Relaxed surfaces of GeIr2O6 (P-421m)

Miller indices refer to the conventional cell with roughly a = 4.5 Å, c = 18.5 Å. A slab's termination, or an adsorbate's site, needn't be the most stable one. Unless it was free, the lattice is the bulk crystal's, which may come from another functional.

A (210) slab with Cl added as an adsorbate (ClGe16Ir32O96), relaxed in RPBE with the first 84 atoms held:
145
Lattice="10.1905 0 0 0 18.6468 0 0 0 23.0369" pbc="T T F"
O 3.018 0.727 5.844
O 2.941 3.699 5.916
O 3.04 16.461 5.892
O 2.961 6.887 5.984
O 2.956 10.095 5.966
O 2.99 13.285 5.973
Ge 2.965 2.165 6.976
Ge 3.014 17.948 7.015
Ir 3.015 5.259 7.123
Ir 3.028 8.49 7.104
Ir 3.027 11.708 7.107
Ir 3.055 14.918 7.101
O 1.095 2.137 7.472
O 1.069 5.386 7.488
O 1.043 8.541 7.468
O 1.04 11.703 7.455
O 1.103 14.894 7.454
O 1.104 17.902 7.492
O 6.82 0.733 8.026
O 6.807 3.727 8.026
O 6.782 6.929 8.008
O 6.772 10.12 7.993
O 6.781 13.294 7.999
O 6.787 16.433 7.995
Ir 0.021 3.743 8.125
Ir 0.004 6.942 8.145
Ir -0.001 10.135 8.144
Ir 0.027 13.342 8.131
Ge 0.045 0.722 8.228
Ge 0.054 16.441 8.232
O 3.447 0.751 8.268
O 3.465 3.72 8.286
O 3.407 6.912 8.299
O 3.424 10.112 8.29
O 3.402 13.302 8.305
O 3.441 16.498 8.305
O 9.043 2.143 8.429
O 9.038 14.949 8.405
O 9.066 17.894 8.375
O 9.012 5.328 8.496
O 8.997 8.531 8.498
O 9.009 11.731 8.482
Ge 7.136 2.191 9.136
Ir 7.136 5.314 9.136
Ir 7.136 8.523 9.136
Ir 7.136 11.717 9.136
Ir 7.136 14.897 9.136
Ge 7.136 17.926 9.136
O 5.268 2.175 9.758
O 5.257 5.333 9.762
O 5.25 8.524 9.764
O 5.248 11.719 9.764
O 5.238 14.928 9.768
O 5.252 17.907 9.763
O 0.632 0.739 10.001
O 0.636 3.719 10.014
O 0.633 6.928 10.004
O 0.633 10.122 10.002
O 0.63 13.313 9.995
O 0.626 16.471 9.985
Ge 4.079 0.721 10.155
Ir 4.079 3.75 10.155
Ir 4.079 6.93 10.155
Ir 4.079 10.124 10.155
Ir 4.079 13.333 10.155
Ge 4.079 16.456 10.155
O 7.527 0.739 10.309
O 7.522 3.719 10.296
O 7.525 6.928 10.306
O 7.526 10.122 10.308
O 7.528 13.313 10.315
O 7.532 16.471 10.325
O 2.901 5.333 10.548
O 2.908 8.524 10.546
O 2.91 11.719 10.546
O 2.92 14.928 10.542
O 2.907 17.907 10.547
O 2.891 2.175 10.552
Ge 1.022 2.191 11.174
Ir 1.022 5.314 11.174
Ir 1.022 8.523 11.174
Ir 1.022 11.717 11.174
Ir 1.022 14.897 11.174
Ge 1.022 17.926 11.174
O 9.339 5.336 11.848
O 9.323 11.734 11.83
O 9.398 17.895 11.838
O 9.402 2.141 11.893
O 9.337 8.518 11.859
O 4.724 3.695 12.026
O 4.741 6.913 12.019
O 4.742 10.127 12.017
O 4.747 13.352 12.012
O 9.345 14.957 11.966
O 4.733 16.509 12.026
O 4.718 0.735 12.058
Ge 8.103 0.701 12.06
Ir 8.157 3.717 12.141
Ir 8.141 6.927 12.129
Ir 8.138 13.364 12.137
Ge 8.107 16.448 12.057
Ir 8.161 10.134 12.238
O 1.411 0.738 12.348
O 1.387 3.742 12.374
O 1.376 6.943 12.375
O 1.353 10.123 12.393
O 1.316 13.296 12.402
O 1.423 16.476 12.367
O 7.011 5.319 12.617
O 6.998 8.515 12.59
O 6.991 11.739 12.56
O 7.05 14.956 12.681
O 7.117 2.14 12.761
O 7.192 17.885 12.795
Ir 5.107 5.291 13.207
Ir 5.117 8.519 13.202
Ir 5.124 11.734 13.199
Ir 5.099 14.925 13.229
Ge 5.098 2.159 13.387
Ge 5.024 17.953 13.404
O 3.246 5.315 13.801
O 3.26 8.535 13.792
O 3.26 11.753 13.761
O 3.273 14.94 13.855
O 3.203 2.128 13.973
O 3.177 17.897 14.065
Ge 1.871 0.712 14.226
Ir 2.028 3.718 14.222
Ir 2.083 6.934 14.215
Ir 2.112 10.165 14.223
Ir 2.1 13.402 14.193
Ge 1.856 16.508 14.218
O 5.448 6.919 14.32
O 5.426 10.129 14.332
O 5.476 13.311 14.329
O 5.47 3.746 14.358
O 5.488 16.427 14.397
O 5.5 0.73 14.454
Cl 8.682 10.154 14.467
O 1.097 5.376 14.822
O 0.844 17.93 14.801
O 0.946 2.218 14.869
O 1.197 8.552 14.901
O 1.208 11.764 14.893
O 1.081 14.959 14.879
